Relaxed surfaces of LaCoC (P42/mmc)

Miller indices refer to the conventional cell with roughly a = 3.6 Å, c = 7.6 Å. A slab's termination, or an adsorbate's site, needn't be the most stable one. Unless it was free, the lattice is the bulk crystal's, which may come from another functional.

A (102) slab (20 C, 20 Co and 20 La atoms), relaxed in PBEsol:
60
Lattice="3.6226 0 0 0 21.0325 0 0 0 28.7684" pbc="T T F"
La 0 11.875 8.943
La 0 1.826 9.004
C 0 4.37 9.148
La 0 6.91 9.057
Co 1.811 4.389 9.251
C 0 14.389 9.306
La 0 16.984 9.27
Co 1.811 19.718 9.433
Co 1.811 14.235 9.463
Co 1.811 9.808 9.833
C 1.811 0.284 10.059
C 1.811 8.104 10.362
C 1.811 18.299 10.476
Co 1.811 12.006 11.265
Co 1.811 1.453 11.389
C 0 12.004 11.49
Co 1.811 6.787 11.593
C 0 1.67 11.679
La 0 4.289 11.766
La 0 9.39 11.845
Co 1.811 17.125 11.818
La 0 19.912 11.753
La 0 14.596 11.911
C 1.811 5.681 13.023
C 1.811 15.972 13.216
La 0 1.655 14.309
Co 1.811 4.398 14.308
La 0 12.136 14.301
C 0 9.535 14.384
Co 1.811 9.535 14.384
C 0 20.051 14.384
Co 1.811 20.051 14.384
La 0 6.934 14.468
Co 1.811 14.672 14.46
La 0 17.414 14.459
C 1.811 3.097 15.552
C 1.811 13.389 15.746
La 0 4.473 16.858
La 0 9.679 16.924
Co 1.811 1.945 16.95
La 0 14.781 17.002
La 0 20.19 17.015
C 0 17.399 17.09
Co 1.811 12.283 17.175
C 0 7.065 17.279
Co 1.811 17.616 17.379
Co 1.811 7.063 17.503
C 1.811 0.77 18.293
C 1.811 10.965 18.406
C 1.811 18.786 18.709
Co 1.811 9.262 18.936
Co 1.811 4.835 19.305
Co 1.811 20.384 19.335
La 0 2.086 19.498
C 0 4.681 19.463
Co 1.811 14.681 19.517
C 0 14.699 19.62
La 0 12.16 19.711
La 0 7.195 19.825
La 0 17.244 19.764

A (102) slab (10 C, 10 Co and 10 La atoms), relaxed in PBEsol with the first 12 atoms held:
30
Lattice="3.6226 0 0 0 10.5162 0 0 0 27.4556" pbc="T T F"
C 0 1.514 11.759
Co 1.811 1.514 11.759
La 0 4.143 11.759
Co 1.811 6.772 11.759
La 0 9.402 11.759
C 1.811 5.525 13.071
La 0 1.648 14.384
Co 1.811 4.277 14.384
La 0 6.906 14.384
C 0 9.535 14.384
Co 1.811 9.535 14.384
C 1.811 3.029 15.697
La 0 1.729 9.052
C 0 4.236 9.14
La 0 6.744 9.083
Co 1.811 4.237 9.217
Co 1.811 9.44 9.489
C 1.811 0.43 10.29
C 1.811 7.929 10.404
La 0 4.465 16.939
La 0 9.692 16.922
Co 1.811 1.939 17.161
C 0 7.1 17.218
Co 1.811 7.185 17.396
C 1.811 0.577 18.327
Co 1.811 9.41 18.88
Co 1.811 4.379 19.423
C 0 4.376 19.547
La 0 1.824 19.619
La 0 6.928 19.728

A (001) slab (8 C, 8 Co and 8 La atoms), relaxed in PBEsol:
24
Lattice="5.1232 0 0 0 5.1232 0 0 0 30.8844" pbc="T T F"
La 3.827 1.182 8.387
C 1.267 1.18 9.674
Co 0.157 2.631 9.702
C 3.829 3.741 9.674
Co 2.378 4.851 9.702
La 2.56 2.448 11.651
La 5.098 5.034 11.651
C 3.831 1.181 13.544
Co 5.108 2.462 13.53
C 1.27 3.743 13.518
Co 2.554 5.023 13.53
La 2.546 2.464 15.441
La 5.122 5.025 15.441
C 3.836 3.743 17.338
C 1.274 1.181 17.364
Co 5.113 2.462 17.351
Co 2.559 5.024 17.351
La 2.569 2.473 19.231
La 5.107 5.01 19.231
Co 2.387 0.069 21.18
C 3.838 1.18 21.208
Co 0.166 2.29 21.18
C 1.277 3.741 21.208
La 3.84 3.743 22.495

A (113) slab (24 C, 24 Co and 24 La atoms), relaxed in PBEsol:
72
Lattice="10.2463 0 0 2.5616 10.8237 0 0 0 26.4634" pbc="T T F"
La 2.625 6.405 8.332
La 7.805 6.35 8.26
Co 2.904 2.768 8.83
C 11.261 8.341 8.828
Co 12.283 9.754 8.763
C 6.309 8.116 8.902
La 5.1 10.36 9.068
La 9.943 10.728 9.106
C 4.032 1.619 9.523
Co 5.015 7.196 9.645
Co 10.116 7.216 9.565
C 8.95 1.801 9.667
Co 7.927 3.248 9.656
C 2.481 4.163 9.714
La 5.197 4.02 9.939
La 10.244 4.024 10.059
Co 10.209 0.708 10.25
C 8.888 6.239 10.484
Co 5.143 0.767 10.595
C 3.789 6.317 10.568
La 7.675 8.559 11.015
La 2.532 8.587 11.112
Co 2.518 5.191 11.159
Co 7.581 5.231 11.2
C 3.854 10.818 11.281
C 9.025 10.737 11.511
La 2.606 2.212 11.834
La 7.661 2.161 12.087
C 6.304 4.409 12.226
Co 5.141 9.94 12.2
C 1.284 4.474 12.34
Co 10.327 9.872 12.389
La 10.241 6.738 12.734
La 5.067 6.672 12.791
C 6.352 8.972 13.134
Co 5.065 3.521 13.172
Co 10.305 3.577 13.292
C 11.579 8.95 13.329
La 5.128 0.36 13.729
La 10.303 0.426 13.673
C 3.839 2.624 14.124
Co 7.604 8.049 14.075
C 9.066 2.689 14.238
Co 2.544 7.982 14.264
La 7.708 4.937 14.376
La 2.517 4.886 14.63
C 8.906 7.184 14.952
C 3.831 7.103 15.182
Co 2.605 1.907 15.304
Co 7.789 1.867 15.264
La 5.153 9.334 15.352
La 10.256 9.363 15.449
C 1.334 0.781 15.895
Co 10.226 6.331 15.868
C 6.481 0.859 15.98
Co 5.16 6.39 16.214
La 5.126 3.074 16.404
La 10.173 3.077 16.525
C 2.642 2.934 16.749
Co 7.442 3.849 16.807
C 6.42 5.297 16.796
Co 2.669 10.725 16.818
C 11.337 5.479 16.941
Co 7.815 10.705 16.898
La 7.988 7.193 17.358
La 2.585 7.562 17.395
Co 2.219 4.33 17.634
C 6.67 9.581 17.636
C 11.622 9.806 17.561
Co 5.648 8.168 17.7
La 2.498 0.693 18.131
La 7.564 0.747 18.204

A (100) slab (16 C, 16 Co and 16 La atoms), relaxed in PBEsol:
48
Lattice="7.2452 0 0 0 7.6222 0 0 0 30.1305" pbc="T T F"
La 1.237 2.069 8.085
La 6.157 5.544 8.085
C 0.074 7.618 9.096
C 3.697 3.807 9.318
Co 5.484 3.596 9.445
Co 1.91 4.018 9.445
C 0.074 3.807 9.53
Co 5.713 0.235 9.727
Co 1.681 7.379 9.727
La 3.633 1.966 11.257
La 3.761 5.647 11.257
C 5.424 0.051 11.456
La 0.091 1.917 11.507
La 0.057 5.697 11.507
C 1.97 7.562 11.456
C 3.697 3.807 13.141
Co 1.934 0.011 13.228
Co 1.885 3.808 13.207
Co 5.509 3.806 13.207
Co 5.46 7.602 13.228
C 0.074 3.807 13.268
La 3.7 1.904 14.962
La 3.694 5.71 14.962
C 1.886 7.62 15.037
C 5.508 7.616 15.037
La 0.071 1.904 15.112
La 0.078 5.71 15.112
Co 1.838 0.011 16.846
C 3.697 3.807 16.806
Co 5.556 7.602 16.846
C 0.074 3.807 16.933
Co 1.886 3.808 16.867
Co 5.508 3.806 16.867
C 5.593 0.051 18.618
La 3.68 1.917 18.567
La 3.714 5.697 18.567
C 1.801 7.562 18.618
La 0.138 1.966 18.817
La 0.011 5.647 18.817
Co 5.303 0.235 20.347
Co 2.091 7.379 20.347
C 3.697 3.807 20.544
Co 5.532 3.596 20.629
Co 1.862 4.018 20.629
C 0.074 3.807 20.756
C 3.697 7.618 20.978
La 2.534 2.069 21.989
La 4.86 5.544 21.989
